Relaxed structures: R-3m Y2C(10-14) on Pnma NiGe(001)

4 cells of Y2C(10-14) on 6 of NiGe(001), with [04-4-1] along [010]; the film is strained by +3.3% and −0.9% in the plane and −0.8% along its normal. The learned potential PET-MAD placed the film on the substrate, for up to three pairs of terminations. DFT then relaxed up to 6 Å on each side of the interface, with the rest of the substrate held and the rest of the film rigid, and the same atoms of each slab alone.

The interface (20 C, 48 Ge, 48 Ni and 40 Y atoms), relaxed in r2SCAN+rVV10:
156
Lattice="10.2771 0 0 0 10.6304 0 0 0 35.84" pbc="T T F"
Ge 0.861 1.619 6.745
Ge 4.287 1.619 6.745
Ge 7.713 1.619 6.745
Ge 0.861 6.934 6.745
Ge 4.287 6.934 6.745
Ge 7.713 6.934 6.745
Ni 2.572 0.124 7.295
Ni 5.998 0.124 7.295
Ni 9.423 0.124 7.295
Ni 2.572 5.44 7.295
Ni 5.998 5.44 7.295
Ni 9.423 5.44 7.295
Ni 2.572 2.711 7.875
Ni 5.998 2.711 7.875
Ni 9.424 2.711 7.875
Ni 2.572 8.026 7.875
Ni 5.998 8.026 7.875
Ni 9.424 8.026 7.875
Ge 0.86 4.287 8.398
Ge 4.285 4.287 8.398
Ge 7.711 4.287 8.398
Ge 0.86 9.603 8.398
Ge 4.285 9.603 8.398
Ge 7.711 9.603 8.398
Ge 2.572 1.052 9.504
Ge 5.998 1.052 9.504
Ge 9.424 1.052 9.504
Ge 2.572 6.367 9.504
Ge 5.998 6.367 9.504
Ge 9.424 6.367 9.504
Ni 0.858 2.647 10.074
Ni 4.283 2.647 10.074
Ni 7.709 2.647 10.074
Ni 0.858 7.962 10.074
Ni 4.283 7.962 10.074
Ni 7.709 7.962 10.074
Ni 0.859 5.281 10.723
Ni 4.285 5.281 10.723
Ni 7.711 5.281 10.723
Ni 0.859 10.596 10.723
Ni 4.285 10.596 10.723
Ni 7.711 10.596 10.723
Ge 2.57 3.677 11.356
Ge 5.996 3.677 11.356
Ge 9.421 3.677 11.356
Ge 2.57 8.993 11.356
Ge 5.996 8.993 11.356
Ge 9.421 8.993 11.356
Ge 7.633 1.636 12.348
Ge 0.942 1.633 12.353
Ge 4.289 1.651 12.377
Ge 0.93 6.939 12.35
Ge 4.285 6.949 12.357
Ge 7.632 6.932 12.358
Ni 9.409 0.064 12.774
Ni 9.438 5.378 12.85
Ni 5.923 10.629 13.028
Ni 2.655 5.32 13.062
Ni 5.889 5.308 13.09
Ni 2.67 10.624 13.055
Ni 9.437 2.766 13.541
Ni 9.41 8.052 13.534
Ni 2.605 2.702 13.698
Ni 5.975 2.69 13.693
Ni 2.618 7.99 13.656
Ni 5.948 7.99 13.675
Ge 7.714 4.304 14.224
Ge 0.861 9.56 14.18
Ge 0.88 4.312 14.28
Ge 7.679 9.559 14.253
Ge 4.312 9.626 14.504
Ge 4.253 4.353 14.595
Ge 9.415 0.94 14.859
Ge 9.428 6.332 14.992
Ge 2.605 1.179 15.492
Ge 6.018 1.156 15.503
Ge 2.517 6.513 15.509
Ge 5.989 6.476 15.494
Ni 0.618 2.621 15.886
Ni 8.015 2.626 15.863
Ni 0.569 7.968 15.944
Ni 7.941 7.946 15.993
Ni 4.304 8.043 16.242
Ni 4.302 2.719 16.269
Ni 7.915 5.306 16.346
Ni 0.705 10.606 16.251
Ni 7.892 10.585 16.344
Ni 0.637 5.305 16.434
Ni 4.324 10.62 16.725
Ni 4.175 5.477 16.891
Ge 6.386 3.749 17.154
Ge 2.233 9.16 17.164
Ge 9.456 1.314 17.35
Ge 2.084 3.777 17.395
Ge 6.48 9.191 17.488
Ge 9.381 6.662 17.698
Y 9.249 3.823 18.603
Y 6.564 6.343 18.617
Y 1.8 1.063 18.685
Y 1.86 6.563 18.81
Y 9.6 9.355 18.764
Y 6.914 1.269 18.919
C 4.212 6.159 18.972
C 6.765 3.708 19.112
Y 4.325 3.755 19.136
Y 4.228 8.86 19.122
C 1.855 9.121 19.132
C 9.562 1.396 19.253
Y 4.182 6.253 21.343
Y 6.794 3.656 21.41
Y 1.594 8.977 21.409
Y 9.349 1.029 21.461
C 6.838 1.112 21.466
C 1.667 6.428 21.461
Y 9.504 6.634 21.483
C 9.4 9.129 21.451
Y 6.968 9.268 21.538
Y 4.361 1.275 21.612
C 4.254 3.755 21.573
Y 1.762 3.94 21.553
Y 6.796 1.083 23.926
Y 4.226 3.741 23.926
Y 1.657 6.399 23.926
Y 9.365 9.056 23.926
C 4.319 1.227 24.016
C 1.75 3.885 24.016
C 9.458 6.542 24.016
C 6.888 9.2 24.016
Y 1.836 1.363 24.104
Y 9.544 4.02 24.104
Y 6.974 6.678 24.104
Y 4.405 9.335 24.104
Y 4.29 1.182 26.496
Y 1.72 3.839 26.496
Y 9.428 6.497 26.496
Y 6.859 9.155 26.496
C 1.805 1.312 26.565
Y 9.598 1.457 26.559
C 9.513 3.97 26.565
Y 7.029 4.115 26.559
C 6.943 6.628 26.565
Y 4.459 6.772 26.559
C 4.374 9.285 26.565
Y 1.89 9.43 26.559
C 9.486 1.347 28.944
C 6.916 4.005 28.944
C 4.347 6.663 28.944
C 1.778 9.32 28.944
Y 1.72 1.202 28.974
Y 9.428 3.86 28.974
Y 6.859 6.518 28.974
Y 4.29 9.175 28.974
Y 7.096 1.614 29.144
Y 4.527 4.272 29.144
Y 1.958 6.929 29.144
Y 9.666 9.587 29.144

The strained slab of R-3m Y2C(10-14) alone (20 C and 40 Y atoms), relaxed in r2SCAN+rVV10:
60
Lattice="10.2771 0 0 0 10.6304 0 0 0 24" pbc="T T F"
Y 1.608 0.996 6.862
Y 9.316 3.654 6.863
Y 6.747 6.311 6.862
Y 4.177 8.969 6.862
Y 6.992 1.375 7.03
Y 4.422 4.032 7.031
Y 1.853 6.69 7.03
Y 9.56 9.348 7.031
C 9.488 1.234 7.068
C 6.92 3.892 7.068
C 4.35 6.549 7.068
C 1.781 9.207 7.068
Y 9.386 1.121 9.44
C 6.888 1.255 9.433
Y 6.817 3.778 9.44
C 4.319 3.913 9.433
Y 4.247 6.436 9.44
C 1.75 6.571 9.433
Y 1.678 9.094 9.44
C 9.458 9.228 9.433
Y 4.387 1.372 9.518
Y 1.817 4.029 9.518
Y 9.525 6.687 9.518
Y 6.956 9.345 9.518
Y 6.827 1.179 11.907
Y 4.258 3.837 11.907
Y 1.689 6.494 11.907
Y 9.397 9.152 11.907
C 4.351 1.323 11.996
C 1.782 3.98 11.996
C 9.489 6.638 11.996
C 6.92 9.296 11.996
Y 1.867 1.458 12.084
Y 9.575 4.116 12.084
Y 7.006 6.774 12.084
Y 4.437 9.431 12.084
Y 4.321 1.277 14.476
C 1.837 1.408 14.546
Y 9.629 1.553 14.539
Y 1.752 3.935 14.476
C 9.544 4.066 14.546
Y 7.06 4.21 14.539
Y 9.46 6.593 14.476
C 6.975 6.723 14.546
Y 4.491 6.868 14.539
Y 6.891 9.25 14.476
C 4.406 9.381 14.546
Y 1.922 9.526 14.539
C 9.517 1.443 16.924
C 6.948 4.101 16.924
C 4.379 6.758 16.924
C 1.809 9.416 16.924
Y 1.752 1.298 16.954
Y 9.46 3.956 16.954
Y 6.891 6.613 16.954
Y 4.321 9.271 16.954
Y 7.128 1.71 17.125
Y 4.559 4.367 17.125
Y 1.989 7.025 17.125
Y 9.697 9.682 17.125
